Relaxed structures from a DFT study of one NO molecule in amorphous silicon oxycarbide with 9% C and no H (modelled as Si42C10O64)

They can include metastable forms, forms that only their symmetry keeps from distorting, and reference structures, such as a clean host or a free molecule. Many lattices were held, and may come from another functional. Learned potentials proposed many of the starting structures, and made any amorphous part.

A cell of the film with one added NO (10 C, 1 N, 65 O and 42 Si atoms, net moment 1 μB), relaxed in r2SCAN+rVV10:
118
Lattice="11.471 -0.129 0.153 -0.1281 11.8684 0.2918 0.1527 0.2932 11.757" pbc="T T T"
Si 3.893 5.392 0.28
O 10.32 5.03 0.417
O 3.343 6.888 0.436
O 7.365 7.136 0.365
Si 11.138 6.382 0.537
O 10.113 7.539 1.081
Si 3.736 8.25 1.207
O 6.812 0.229 1.365
O 8.401 3.7 1.431
O 0.835 6.314 1.474
O 4.141 4.662 1.72
O 5.282 8.073 1.744
Si 6.766 7.361 1.863
O 2.538 8.274 2.338
Si 8.249 4.663 2.746
Si 1.303 7.216 2.717
Si 9.699 7.351 2.662
C 6.641 5.71 2.788
O 9.482 5.729 2.871
Si 5.087 4.764 3.058
C 8.033 8.035 3.227
Si 6.835 11.729 3.248
O 8.254 10.917 3.391
O 0.02 11.431 3.52
O 5.51 3.314 3.648
C 11.285 7.966 3.557
O 5.623 10.628 3.591
O 1.787 6.05 3.744
O 8.449 3.592 3.947
Si 0.022 9.878 4.042
O 10.282 1.525 4.15
Si 6.85 6.867 4.221
O 4.264 5.492 4.281
Si 8.382 9.544 4.303
Si 0.077 0.696 4.433
C 7.157 1.109 4.473
O 5.618 7.939 4.467
Si 8.815 2.16 4.612
O 1.584 1.25 4.749
O 4.219 1.334 4.687
Si 2.945 6.202 4.85
Si 5.589 9.546 4.836
Si 5.575 2.233 4.864
O 1.449 9.901 4.918
O 3.019 7.802 5.112
C 9.971 9.47 5.226
Si 10.668 7.699 5.343
O 7.112 5.922 5.523
O 9.674 6.424 5.62
Si 2.922 1.253 5.674
C 7.144 9.824 5.711
Si 1.973 8.751 5.936
O 4.427 9.941 5.899
O 9.15 2.558 6.146
Si 7.183 11.642 6.141
O 2.45 5.598 6.275
O 11.114 11.727 6.319
O 5.366 2.985 6.38
Si 8.35 6.118 6.545
C 0.49 7.843 6.497
O 2.858 2.563 6.648
Si 9.907 10.684 6.616
O 6.093 0.103 6.85
O 8.653 11.701 6.84
O 3.238 11.986 7.095
Si 1.264 6.268 7.159
O 8.06 7.567 7.211
Si 7.059 8.804 7.283
O 11.497 5.099 7.378
O 5.512 8.213 7.444
O 2.728 9.005 7.372
Si 4.308 9.323 7.449
Si 4.162 2.904 7.578
Si 8.987 2.958 7.672
C 8.677 4.833 7.85
O 10.09 9.754 7.92
Si 4.611 11.963 8.045
Si 11.002 8.434 8.098
O 7.745 2.078 8.245
Si 10.298 5.523 8.403
O 10.307 2.589 8.583
O 3.554 4.009 8.639
O 1.834 6.661 8.645
O 10.192 7.124 8.642
O 7.347 9.67 8.651
C 4.827 1.589 8.787
C 4.631 10.379 8.984
O 0.543 9.034 9.082
Si 6.502 2.289 9.267
O 6.313 3.925 9.267
Si 7.582 4.95 9.356
O 7.196 6.505 9.558
O 1.188 3.323 9.668
Si 1.482 7.871 9.688
O 10.77 4.858 9.769
Si 6.231 9.932 9.812
Si 11.059 3.261 9.867
Si 2.716 3.733 10.024
O 2.737 8.73 10.145
O 10.978 11.964 10.321
Si 3.871 1.085 10.353
Si 3.424 10.156 10.432
O 5.844 8.505 10.505
O 2.732 11.656 10.459
O 7.021 1.728 10.716
O 8.331 4.499 10.704
O 0.605 7.206 10.829
O 3.168 2.422 10.867
Si 6.501 7.09 10.884
N 10.137 11.412 10.909
O 6.729 10.966 10.986
O 2.991 4.941 11.064
O 10.316 2.89 11.281
O 5.497 5.907 11.344
O 4.877 0.595 11.527
Si 6.484 0.448 11.57
Si 9.426 4.162 11.836
O 3.872 9.854 11.999

A cell of the film with one added NO (10 C, 1 N, 65 O and 42 Si atoms, net moment 1 μB), relaxed in r2SCAN+rVV10:
118
Lattice="11.471 -0.129 0.153 -0.1281 11.8684 0.2918 0.1527 0.2932 11.757" pbc="T T T"
Si 3.892 5.392 0.283
O 10.32 5.023 0.421
O 3.34 6.888 0.44
O 7.362 7.139 0.368
Si 11.135 6.377 0.539
O 10.109 7.534 1.082
Si 3.731 8.25 1.211
O 6.799 0.227 1.369
O 8.398 3.698 1.43
O 0.832 6.313 1.475
O 4.136 4.66 1.723
O 5.278 8.074 1.746
Si 6.761 7.361 1.866
O 2.533 8.274 2.341
Si 8.244 4.66 2.745
Si 1.299 7.215 2.719
Si 9.694 7.348 2.663
C 6.636 5.708 2.789
O 9.477 5.726 2.872
Si 5.082 4.762 3.061
C 8.028 8.033 3.23
Si 6.826 11.725 3.251
O 8.245 10.913 3.392
O 0.015 11.428 3.524
O 5.505 3.311 3.649
C 11.28 7.963 3.559
O 5.614 10.624 3.594
O 1.783 6.049 3.745
O 8.442 3.588 3.945
Si 0.016 9.876 4.045
O 10.275 1.522 4.155
Si 6.845 6.864 4.223
O 4.259 5.489 4.285
Si 8.375 9.541 4.305
Si 0.07 0.693 4.438
C 7.149 1.105 4.474
O 5.613 7.936 4.469
Si 8.807 2.157 4.612
O 4.211 1.333 4.689
O 1.577 1.248 4.753
Si 5.582 9.543 4.839
Si 5.568 2.23 4.865
Si 2.939 6.198 4.853
O 1.443 9.896 4.922
O 3.014 7.798 5.119
C 9.965 9.467 5.229
Si 10.662 7.695 5.345
O 7.106 5.921 5.526
O 9.667 6.421 5.622
Si 2.915 1.251 5.677
C 7.138 9.821 5.713
Si 1.966 8.747 5.94
O 4.421 9.938 5.902
O 9.133 2.557 6.146
Si 7.177 11.639 6.143
O 2.441 5.592 6.275
O 11.108 11.723 6.323
O 5.362 2.983 6.38
Si 8.344 6.116 6.549
C 0.483 7.838 6.5
Si 9.901 10.68 6.619
O 2.853 2.561 6.651
O 8.647 11.698 6.843
O 3.233 11.984 7.097
O 5.959 11.968 7.145
Si 1.256 6.262 7.162
O 8.055 7.566 7.215
Si 7.053 8.802 7.286
O 11.489 5.094 7.384
O 5.505 8.212 7.448
O 2.721 9.004 7.376
Si 4.301 9.321 7.452
Si 4.158 2.904 7.577
Si 8.975 2.958 7.672
C 8.668 4.831 7.852
O 10.083 9.748 7.923
Si 4.605 11.961 8.046
Si 10.995 8.428 8.101
O 7.735 2.076 8.25
Si 10.29 5.515 8.41
O 10.296 2.585 8.578
O 3.558 4.013 8.637
O 1.83 6.658 8.645
O 10.187 7.117 8.65
O 7.34 9.669 8.654
C 4.819 1.588 8.789
C 4.624 10.378 8.987
O 0.537 9.03 9.085
Si 6.493 2.289 9.272
O 6.306 3.925 9.271
Si 7.575 4.949 9.36
O 7.191 6.505 9.562
O 1.188 3.348 9.655
Si 1.476 7.866 9.69
O 10.752 4.842 9.774
Si 6.224 9.932 9.815
N 11.376 0.315 9.865
Si 11.057 3.242 9.867
Si 2.714 3.739 10.02
O 2.73 8.728 10.148
Si 3.859 1.085 10.351
Si 3.418 10.153 10.434
O 5.84 8.505 10.509
O 2.72 11.653 10.46
O 7.009 1.728 10.722
O 8.322 4.498 10.709
O 0.6 7.199 10.829
O 10.603 11.474 10.815
O 3.153 2.422 10.861
Si 6.498 7.091 10.888
O 6.721 10.967 10.99
O 2.995 4.941 11.064
O 10.308 2.881 11.283
O 5.497 5.908 11.351
O 4.862 0.594 11.527
Si 6.469 0.448 11.574
Si 9.423 4.158 11.834
O 3.865 9.853 12.002

A cell of the film with one added NO (10 C, 1 N, 65 O and 42 Si atoms, net moment 1 μB), relaxed in r2SCAN+rVV10:
118
Lattice="11.471 -0.129 0.153 -0.1281 11.8684 0.2918 0.1527 0.2932 11.757" pbc="T T T"
Si 3.906 5.392 0.28
O 10.281 5.075 0.393
O 3.349 6.886 0.432
O 7.376 7.136 0.367
Si 11.134 6.402 0.531
O 10.123 7.566 1.085
Si 3.743 8.248 1.204
O 6.819 0.23 1.366
O 8.413 3.698 1.437
O 0.827 6.313 1.47
O 4.154 4.67 1.724
O 5.289 8.069 1.743
O 0.555 3.273 1.78
N 1.607 2.798 1.945
Si 6.776 7.361 1.864
O 2.543 8.27 2.332
Si 1.309 7.213 2.712
Si 9.708 7.358 2.664
Si 8.264 4.665 2.75
C 6.654 5.711 2.79
O 9.496 5.734 2.867
Si 5.101 4.764 3.061
C 8.041 8.037 3.23
Si 6.843 11.731 3.249
O 8.262 10.918 3.39
O 0.033 11.433 3.523
O 5.521 3.314 3.649
C 11.297 7.965 3.56
O 5.631 10.63 3.592
O 1.801 6.039 3.728
O 8.466 3.596 3.953
Si 0.034 9.88 4.043
O 10.292 1.523 4.156
Si 6.859 6.868 4.223
O 4.275 5.49 4.285
Si 8.39 9.546 4.304
Si 0.089 0.696 4.438
C 7.168 1.112 4.473
O 5.626 7.94 4.467
Si 8.828 2.162 4.617
O 4.229 1.335 4.69
O 1.593 1.248 4.765
Si 2.952 6.198 4.844
Si 5.598 9.547 4.835
Si 5.585 2.234 4.866
O 1.459 9.902 4.921
O 3.022 7.799 5.103
C 9.98 9.472 5.225
Si 10.676 7.699 5.343
O 7.118 5.922 5.523
O 9.681 6.424 5.619
Si 2.933 1.253 5.679
C 7.153 9.825 5.711
Si 1.982 8.749 5.934
O 4.435 9.939 5.898
Si 7.193 11.643 6.14
O 9.163 2.557 6.152
O 2.453 5.598 6.269
O 11.123 11.725 6.322
O 5.38 2.987 6.381
Si 8.358 6.116 6.544
C 0.498 7.843 6.495
Si 9.915 10.685 6.617
O 2.872 2.563 6.652
O 6.103 0.104 6.849
O 8.661 11.703 6.839
O 3.249 11.985 7.098
Si 1.27 6.267 7.157
O 8.067 7.565 7.211
Si 7.069 8.804 7.283
O 11.501 5.1 7.375
O 5.522 8.212 7.443
O 2.741 8.995 7.369
Si 4.318 9.321 7.448
Si 4.176 2.905 7.579
Si 9.001 2.956 7.678
C 8.685 4.832 7.849
O 10.096 9.753 7.918
Si 4.622 11.962 8.045
Si 11.012 8.437 8.094
O 7.757 2.078 8.251
Si 10.303 5.53 8.399
O 10.318 2.59 8.597
O 3.566 4.011 8.639
O 1.839 6.657 8.644
O 10.198 7.13 8.639
O 7.357 9.669 8.652
C 4.838 1.588 8.788
C 4.642 10.377 8.983
O 0.557 9.037 9.074
Si 6.51 2.289 9.268
O 6.316 3.925 9.259
Si 7.587 4.946 9.353
O 7.212 6.502 9.563
O 1.196 3.336 9.669
Si 1.492 7.872 9.683
O 10.776 4.874 9.768
Si 6.242 9.932 9.812
Si 11.069 3.282 9.87
Si 2.728 3.734 10.024
O 2.751 8.726 10.138
Si 3.878 1.082 10.349
Si 3.434 10.153 10.428
O 5.857 8.504 10.505
O 2.741 11.653 10.452
O 7.024 1.73 10.72
O 8.329 4.474 10.699
O 0.614 7.219 10.829
O 3.169 2.417 10.859
Si 6.514 7.09 10.886
O 6.736 10.967 10.989
O 3.005 4.937 11.067
O 10.337 2.907 11.289
O 5.51 5.907 11.345
O 4.879 0.594 11.528
Si 6.486 0.449 11.572
Si 9.427 4.169 11.836
O 3.88 9.851 11.996

A cell of the film with one added NO (10 C, 1 N, 65 O and 42 Si atoms, net moment 1 μB), relaxed in r2SCAN+rVV10:
118
Lattice="11.471 -0.129 0.153 -0.1281 11.8684 0.2918 0.1527 0.2932 11.757" pbc="T T T"
Si 3.908 5.391 0.27
O 10.302 5.049 0.397
O 3.349 6.883 0.431
O 7.378 7.137 0.364
Si 11.138 6.388 0.528
O 10.121 7.55 1.078
Si 3.741 8.246 1.201
O 6.818 0.226 1.362
O 8.412 3.693 1.43
O 0.828 6.304 1.472
N 0.919 3.339 1.605
O 4.152 4.657 1.708
O 5.287 8.067 1.74
Si 6.773 7.357 1.86
O 2.539 8.27 2.328
O 1.398 3.239 2.663
Si 8.259 4.659 2.743
Si 1.305 7.214 2.71
Si 9.705 7.351 2.658
C 6.649 5.705 2.783
O 9.492 5.727 2.862
Si 5.094 4.757 3.05
C 8.038 8.031 3.225
Si 6.842 11.725 3.244
O 8.26 10.912 3.386
O 0.026 11.429 3.518
O 5.516 3.308 3.641
C 11.291 7.963 3.553
O 5.629 10.623 3.586
O 1.792 6.047 3.734
O 8.463 3.59 3.946
Si 0.028 9.876 4.038
O 10.291 1.521 4.151
Si 6.856 6.861 4.217
O 4.268 5.487 4.271
Si 8.388 9.54 4.3
Si 0.085 0.69 4.435
C 7.165 1.106 4.468
O 5.625 7.934 4.463
Si 8.824 2.157 4.611
O 4.229 1.325 4.683
O 1.596 1.225 4.755
Si 2.951 6.197 4.841
Si 5.595 9.542 4.831
Si 5.582 2.228 4.859
O 1.456 9.896 4.913
O 3.025 7.797 5.103
C 9.977 9.466 5.223
Si 10.674 7.695 5.339
O 7.118 5.915 5.518
O 9.68 6.42 5.614
Si 2.933 1.242 5.673
C 7.15 9.82 5.707
Si 1.981 8.746 5.929
O 4.434 9.936 5.894
O 9.156 2.552 6.146
Si 7.19 11.638 6.136
O 2.457 5.595 6.266
O 11.118 11.721 6.319
O 5.374 2.981 6.374
Si 8.357 6.112 6.54
C 0.498 7.839 6.49
O 2.867 2.554 6.643
Si 9.911 10.68 6.614
O 6.102 0.101 6.847
O 8.658 11.697 6.836
O 3.25 11.978 7.095
Si 1.271 6.263 7.152
O 8.065 7.561 7.205
Si 7.066 8.8 7.278
O 11.503 5.096 7.369
O 5.518 8.209 7.439
O 2.737 8.998 7.365
Si 4.316 9.32 7.444
Si 4.17 2.899 7.572
Si 8.998 2.952 7.673
C 8.685 4.828 7.846
O 10.096 9.748 7.916
Si 4.622 11.959 8.044
Si 11.012 8.431 8.091
O 7.755 2.077 8.249
Si 10.304 5.523 8.394
O 10.32 2.585 8.585
O 3.56 4.003 8.631
O 1.839 6.655 8.639
O 10.198 7.123 8.635
O 7.355 9.666 8.646
C 4.836 1.586 8.784
C 4.641 10.375 8.98
O 0.554 9.03 9.074
Si 6.508 2.29 9.266
O 6.317 3.926 9.259
Si 7.59 4.946 9.351
O 7.215 6.504 9.558
O 1.196 3.324 9.664
Si 1.492 7.867 9.681
O 10.779 4.866 9.762
Si 6.242 9.931 9.807
Si 11.068 3.272 9.863
Si 2.725 3.731 10.019
O 2.75 8.725 10.135
Si 3.876 1.082 10.348
Si 3.433 10.153 10.425
O 2.739 11.653 10.45
O 5.859 8.505 10.503
O 7.021 1.732 10.718
O 8.334 4.484 10.698
O 0.618 7.209 10.829
O 3.174 2.42 10.863
Si 6.518 7.091 10.882
O 3.013 4.945 11.045
O 6.738 10.967 10.982
O 10.325 2.892 11.273
O 5.514 5.91 11.342
O 4.879 0.589 11.524
Si 6.485 0.448 11.567
Si 9.43 4.158 11.832
O 3.878 9.85 11.993

A cell of the film with one added NO (10 C, 1 N, 65 O and 42 Si atoms, net moment 1 μB), relaxed in r2SCAN+rVV10:
118
Lattice="11.471 -0.129 0.153 -0.1281 11.8684 0.2918 0.1527 0.2932 11.757" pbc="T T T"
Si 3.91 5.391 0.275
O 10.229 5.114 0.416
O 3.34 6.88 0.431
O 7.377 7.154 0.378
Si 11.115 6.42 0.534
O 10.118 7.593 1.094
Si 3.731 8.245 1.202
O 6.809 0.241 1.359
O 8.374 3.711 1.467
O 0.811 6.306 1.464
O 4.151 4.661 1.718
O 5.276 8.069 1.742
Si 6.766 7.368 1.873
O 2.529 8.263 2.329
Si 1.298 7.2 2.708
Si 9.697 7.365 2.669
Si 8.248 4.676 2.782
C 6.639 5.721 2.803
O 9.481 5.745 2.878
Si 5.092 4.763 3.062
C 8.028 8.042 3.232
Si 6.856 11.738 3.24
O 8.268 10.915 3.373
O 0.022 11.406 3.476
O 5.54 3.316 3.638
C 11.288 7.95 3.561
O 5.639 10.643 3.587
O 1.791 6.031 3.725
O 8.487 3.61 3.983
Si 0.028 9.862 4.026
O 10.333 1.54 4.157
Si 6.843 6.881 4.23
O 4.258 5.471 4.291
Si 8.386 9.548 4.296
Si 0.128 0.677 4.383
C 7.208 1.116 4.464
O 5.614 7.955 4.467
O 1.675 1.166 4.649
Si 8.863 2.168 4.63
O 4.316 1.286 4.65
Si 5.638 2.231 4.849
Si 2.934 6.182 4.847
Si 5.597 9.564 4.832
O 1.456 9.885 4.898
O 3.016 7.782 5.113
C 9.974 9.46 5.213
Si 10.666 7.691 5.344
O 7.099 5.936 5.533
Si 2.995 1.221 5.603
O 9.669 6.42 5.629
C 7.155 9.836 5.706
Si 1.975 8.744 5.927
O 4.43 9.948 5.891
Si 7.211 11.652 6.134
O 9.156 2.552 6.18
O 2.418 5.583 6.268
O 11.151 11.689 6.256
O 5.454 2.982 6.369
O 0.306 2.609 6.538
O 2.99 2.592 6.503
C 0.489 7.845 6.497
Si 8.34 6.127 6.552
Si 9.928 10.68 6.588
O 6.122 0.102 6.849
O 8.687 11.71 6.821
O 3.272 11.995 7.072
Si 1.252 6.272 7.165
O 8.062 7.581 7.211
N 0.837 1.872 7.266
Si 7.065 8.82 7.279
O 11.476 5.119 7.411
O 5.519 8.225 7.438
O 2.733 9.007 7.36
Si 4.312 9.33 7.44
Si 4.215 2.909 7.536
Si 8.951 2.975 7.7
C 8.658 4.849 7.862
O 10.113 9.776 7.908
Si 4.634 11.966 8.032
Si 11.011 8.45 8.095
O 7.695 2.089 8.222
Si 10.272 5.554 8.422
O 3.525 3.983 8.588
O 1.836 6.661 8.647
O 10.178 7.157 8.645
O 7.355 9.683 8.649
O 10.179 2.616 8.734
C 4.825 1.593 8.772
C 4.638 10.384 8.976
O 0.557 9.043 9.076
Si 6.481 2.301 9.27
O 6.285 3.94 9.268
Si 7.564 4.954 9.372
O 7.215 6.516 9.577
O 1.153 3.403 9.685
Si 1.487 7.875 9.687
O 10.728 4.912 9.802
Si 6.238 9.944 9.808
Si 11.024 3.323 9.933
Si 2.708 3.741 9.995
O 2.754 8.722 10.133
Si 3.855 1.083 10.329
Si 3.43 10.153 10.423
O 2.728 11.647 10.441
O 5.858 8.519 10.508
O 7.008 1.745 10.716
O 8.295 4.465 10.719
O 3.126 2.412 10.824
O 0.6 7.226 10.83
Si 6.516 7.109 10.897
O 3.036 4.934 11.036
O 6.725 10.982 10.984
O 10.34 2.949 11.371
O 5.519 5.923 11.358
O 4.862 0.61 11.512
Si 6.469 0.463 11.567
Si 9.388 4.194 11.873
O 3.869 9.851 11.995

A cell of the film with one added NO (10 C, 1 N, 65 O and 42 Si atoms, net moment 1 μB), relaxed in r2SCAN+rVV10:
118
Lattice="11.471 -0.129 0.153 -0.1281 11.8684 0.2918 0.1527 0.2932 11.757" pbc="T T T"
Si 3.907 5.43 0.241
O 7.378 7.175 0.325
O 10.334 5.061 0.382
O 3.353 6.925 0.399
Si 11.151 6.414 0.499
O 10.126 7.573 1.04
Si 3.748 8.285 1.172
O 6.826 0.268 1.326
O 8.407 3.74 1.388
O 0.848 6.349 1.435
O 4.151 4.698 1.681
O 5.294 8.107 1.706
Si 6.778 7.396 1.823
O 2.55 8.309 2.303
Si 9.71 7.386 2.622
Si 8.257 4.7 2.704
C 6.65 5.747 2.748
Si 1.314 7.252 2.679
O 9.491 5.765 2.83
Si 5.096 4.8 3.02
C 8.042 8.071 3.186
Si 6.844 11.765 3.208
O 8.263 10.952 3.351
C 11.296 8 3.517
O 5.631 10.664 3.549
O 0.031 11.465 3.478
O 5.517 3.349 3.608
O 1.796 6.086 3.707
O 8.455 3.627 3.902
Si 0.032 9.913 4.001
O 10.289 1.562 4.107
O 4.273 5.527 4.243
Si 6.859 6.903 4.18
Si 8.39 9.579 4.262
Si 0.084 0.731 4.389
C 7.165 1.144 4.432
O 5.627 7.976 4.427
O 4.225 1.369 4.648
Si 8.822 2.196 4.568
O 1.59 1.285 4.713
Si 5.581 2.268 4.824
Si 2.954 6.236 4.813
Si 5.597 9.583 4.795
O 1.457 9.934 4.88
O 3.029 7.836 5.079
C 9.979 9.503 5.183
Si 10.678 7.732 5.303
O 7.119 5.961 5.483
Si 2.928 1.288 5.637
O 9.683 6.459 5.579
C 7.153 9.861 5.67
Si 1.981 8.786 5.899
O 4.436 9.978 5.859
O 9.152 2.598 6.1
Si 7.191 11.678 6.101
O 2.457 5.63 6.236
O 5.375 3.021 6.339
O 11.115 11.761 6.271
Si 8.359 6.158 6.505
C 0.499 7.876 6.458
O 2.866 2.598 6.61
Si 9.912 10.715 6.572
O 6.102 0.14 6.811
O 3.376 0.154 6.766
O 8.661 11.736 6.801
Si 1.272 6.301 7.121
O 8.071 7.608 7.169
Si 7.068 8.842 7.242
O 11.504 5.133 7.344
O 2.737 9.044 7.334
O 5.521 8.251 7.404
Si 4.317 9.36 7.409
Si 4.172 2.941 7.537
Si 8.985 3.005 7.623
C 8.679 4.875 7.808
O 10.098 9.785 7.876
Si 4.621 12 8.007
Si 11.01 8.466 8.059
O 7.748 2.119 8.199
Si 10.303 5.555 8.368
O 10.306 2.641 8.531
O 0.628 0.299 8.574
O 3.57 4.05 8.596
O 1.847 6.697 8.605
O 10.199 7.157 8.605
O 7.358 9.709 8.61
C 4.837 1.627 8.749
C 4.642 10.415 8.944
O 0.549 9.064 9.046
Si 6.51 2.33 9.227
O 6.32 3.965 9.228
Si 7.587 4.993 9.316
O 7.201 6.548 9.514
N 11.449 0.462 9.645
O 1.197 3.393 9.614
Si 1.493 7.904 9.65
O 10.763 4.886 9.734
Si 11.065 3.286 9.829
Si 6.244 9.973 9.772
Si 2.726 3.777 9.978
O 2.745 8.768 10.108
Si 3.884 1.127 10.317
Si 3.443 10.187 10.396
O 2.756 11.688 10.433
O 5.857 8.547 10.468
O 7.032 1.77 10.676
O 8.333 4.548 10.668
O 3.16 2.457 10.817
Si 6.513 7.131 10.845
O 0.619 7.234 10.79
O 6.737 11.009 10.947
O 3.009 4.978 11.023
O 10.314 2.924 11.242
O 5.511 5.949 11.307
Si 6.493 0.492 11.532
O 4.888 0.648 11.497
Si 9.433 4.202 11.793
O 3.889 9.888 11.964

A cell of the film with one added NO (10 C, 1 N, 65 O and 42 Si atoms, net moment 1 μB), relaxed in r2SCAN+rVV10:
118
Lattice="11.7218 -0.2661 -0.0354 -0.2665 11.6506 -0.3247 -0.0356 -0.3248 11.7668" pbc="T T T"
Si 9.357 10.247 -0.11
N 1.28 4.207 0.073
O 9.837 6.557 0.362
O 0.92 5.209 0.546
O 7.302 6.352 0.945
Si 1.523 8.671 0.969
Si 9.006 3.229 1.121
O 10.271 2.211 1.166
O 1.502 10.23 1.377
Si 1.747 0.171 1.542
Si 6.478 1.551 1.51
O 2.943 8.034 1.516
O 9.253 10.094 1.505
Si 8.822 6.284 1.63
O 0.253 8.005 1.723
O 7.696 2.547 1.758
O 6.918 0.097 2.045
O 0.424 0.871 2.145
O 2.97 0.864 2.278
Si 11.209 1.844 2.409
O 5.227 2.036 2.41
C 9.224 4.601 2.426
O 0.154 3.556 2.871
C 9.254 7.554 2.906
Si 8.687 9.419 2.881
Si 11.13 7.456 3.045
O 7.053 9.661 3.025
Si 3.322 8.018 3.098
Si 6.251 11.08 3.147
Si 4.185 1.135 3.276
O 4.629 11.333 3.27
Si 10.898 4.472 3.429
O 11.553 5.947 3.539
O 10.153 1.395 3.552
O 4.792 8.452 3.631
O 2.972 6.581 3.753
O 2.41 9.137 3.751
O 6.848 7.05 3.912
O 9.248 10.298 4.136
Si 8.495 4.009 4.178
O -0.14 8.803 4.193
O 1.136 11.22 4.282
O 7.627 2.646 4.362
Si 8.379 6.861 4.447
O 3.726 1.998 4.58
Si 1.181 9.627 4.603
O 7.022 0.17 4.831
Si 5.719 7.805 4.795
Si 10.451 1.985 5.045
C 10.178 3.773 4.998
O 0.297 1.873 5.327
O 2.833 4.532 5.272
Si 3.131 6.128 5.316
O 5.343 3.933 5.354
Si 7.591 1.503 5.533
C 8.021 5.297 5.49
O 8.989 7.945 5.474
Si 3.853 3.29 5.56
Si 9.402 10.918 5.632
Si 0.764 0.413 5.816
C 4.862 6.627 5.904
O 6.541 8.744 5.89
O 10.982 10.875 5.987
C 9.279 1.069 6.148
Si 6.103 5.194 6.09
O 1.469 9.471 6.174
O 2.063 6.935 6.283
Si 9.568 4.549 6.572
Si 8.028 8.595 6.592
O 6.681 2.087 6.757
O 8.601 10.084 6.799
O 1.73 0.61 7.075
O 3.541 2.875 7.096
Si 2.038 8.344 7.155
O 10.865 5.261 7.361
O 3.608 8.65 7.527
Si 4.601 7.37 7.603
O 8.229 7.487 7.778
Si 9.687 1.655 7.855
C 6.266 4.876 7.929
Si 7.044 3.155 7.954
C 8.9 3.38 7.96
O 1.351 4.084 8.031
O 11.322 1.572 8.056
Si 2.688 3.235 8.44
O 3.784 6.221 8.44
Si 0.98 1.012 8.452
O 5.951 7.556 8.504
O 1.128 8.426 8.483
Si 0.156 5.017 8.607
Si 7.214 6.446 8.555
O 0.442 11.318 8.993
O 9.068 0.761 9.075
Si 4.769 5.14 9.144
O 2.069 1.947 9.201
O 6.468 2.426 9.299
O 1.014 6.102 9.431
O 3.778 3.898 9.457
Si 9.215 4.049 9.704
O 10.851 4.183 9.73
Si 0.628 7.616 9.791
O 10.733 7.362 9.902
C 8.196 5.772 10.017
O 5.403 5.846 10.504
Si 9.462 0.995 10.654
Si 9.395 7.029 10.749
O 11.084 0.937 10.777
Si 0.299 -0.118 10.867
Si 6.878 2.502 10.855
C 8.726 2.714 11.008
O 1.363 8.126 11.14
O 8.736 8.513 11.051
O 10.887 10.053 11.172
Si 6.79 5.415 11.269
O 8.887 -0.339 11.458
O 6.381 3.87 11.567
O 1.651 0.13 11.714
O 6.194 1.268 11.667

A cell of the film with one added NO (10 C, 1 N, 65 O and 42 Si atoms, net moment 1 μB), relaxed in r2SCAN+rVV10:
118
Lattice="11.7218 -0.2661 -0.0354 -0.2665 11.6506 -0.3247 -0.0356 -0.3248 11.7668" pbc="T T T"
Si 9.357 10.25 -0.11
O 1.442 4.085 0.175
N 0.876 5.07 0.43
O 9.832 6.565 0.362
O 7.299 6.351 0.946
Si 1.524 8.668 0.967
Si 9.004 3.233 1.122
O 10.258 2.201 1.173
O 1.498 10.227 1.376
Si 1.743 0.168 1.545
Si 6.476 1.558 1.51
O 2.945 8.036 1.515
O 9.255 10.094 1.506
Si 8.821 6.287 1.63
O 0.256 8 1.72
O 7.685 2.565 1.757
O 6.925 0.108 2.05
O 0.417 0.866 2.144
O 2.963 0.862 2.285
Si 11.2 1.836 2.413
O 5.22 2.037 2.405
C 9.223 4.604 2.427
O 0.149 3.547 2.874
C 9.256 7.554 2.907
Si 8.689 9.421 2.883
Si 11.132 7.453 3.042
O 7.055 9.665 3.023
Si 3.323 8.023 3.096
Si 6.254 11.085 3.148
Si 4.183 1.135 3.276
O 4.632 11.336 3.268
Si 10.895 4.469 3.426
O 11.557 5.942 3.532
O 10.149 1.388 3.559
O 4.794 8.453 3.629
O 2.414 9.145 3.75
O 2.968 6.587 3.753
O 6.85 7.052 3.911
O 9.25 10.298 4.139
Si 8.492 4.009 4.178
O -0.135 8.799 4.191
O 1.132 11.222 4.284
O 7.625 2.645 4.362
Si 8.38 6.862 4.447
O 3.727 1.999 4.58
Si 1.182 9.629 4.601
O 7.021 0.169 4.836
Si 5.72 7.806 4.794
Si 10.449 1.986 5.049
C 10.176 3.773 4.998
O 0.295 1.874 5.331
O 2.833 4.535 5.27
Si 3.13 6.132 5.315
O 5.342 3.936 5.354
Si 7.59 1.504 5.535
C 8.019 5.298 5.489
O 8.991 7.945 5.476
Si 3.852 3.293 5.559
Si 9.401 10.919 5.635
Si 0.762 0.414 5.819
C 4.861 6.63 5.902
O 6.541 8.745 5.889
O 10.981 10.877 5.992
Si 6.102 5.196 6.091
C 9.278 1.07 6.152
O 1.47 9.474 6.172
O 2.063 6.937 6.283
Si 9.565 4.551 6.57
Si 8.029 8.595 6.592
O 6.68 2.091 6.757
O 8.601 10.084 6.801
O 1.729 0.615 7.078
O 3.539 2.878 7.095
Si 2.038 8.348 7.154
O 10.862 5.266 7.356
O 3.607 8.653 7.525
Si 4.6 7.374 7.602
O 8.229 7.487 7.777
Si 9.686 1.658 7.858
C 6.264 4.878 7.929
Si 7.043 3.158 7.955
C 8.899 3.383 7.962
O 1.349 4.089 8.027
O 11.32 1.576 8.058
Si 2.687 3.241 8.437
O 3.783 6.225 8.439
Si 0.978 1.018 8.455
O 5.95 7.559 8.502
O 1.127 8.431 8.482
Si 0.153 5.023 8.601
Si 7.212 6.449 8.555
O 0.442 11.323 8.996
O 9.069 0.764 9.079
Si 4.767 5.145 9.145
O 2.064 1.957 9.205
O 6.469 2.426 9.299
O 1.014 6.106 9.424
O 3.773 3.905 9.456
Si 9.214 4.054 9.705
O 10.852 4.192 9.728
Si 0.627 7.62 9.789
O 10.732 7.365 9.901
C 8.194 5.775 10.017
O 5.402 5.853 10.503
Si 9.463 1 10.658
Si 9.393 7.034 10.748
O 11.086 0.942 10.781
Si 0.299 -0.114 10.87
Si 6.878 2.505 10.855
C 8.726 2.719 11.009
O 8.735 8.519 11.048
O 1.364 8.129 11.136
O 10.887 10.057 11.172
Si 6.788 5.417 11.269
O 8.888 -0.335 11.461
O 6.376 3.873 11.561
O 1.651 0.134 11.718
O 6.196 1.269 11.666
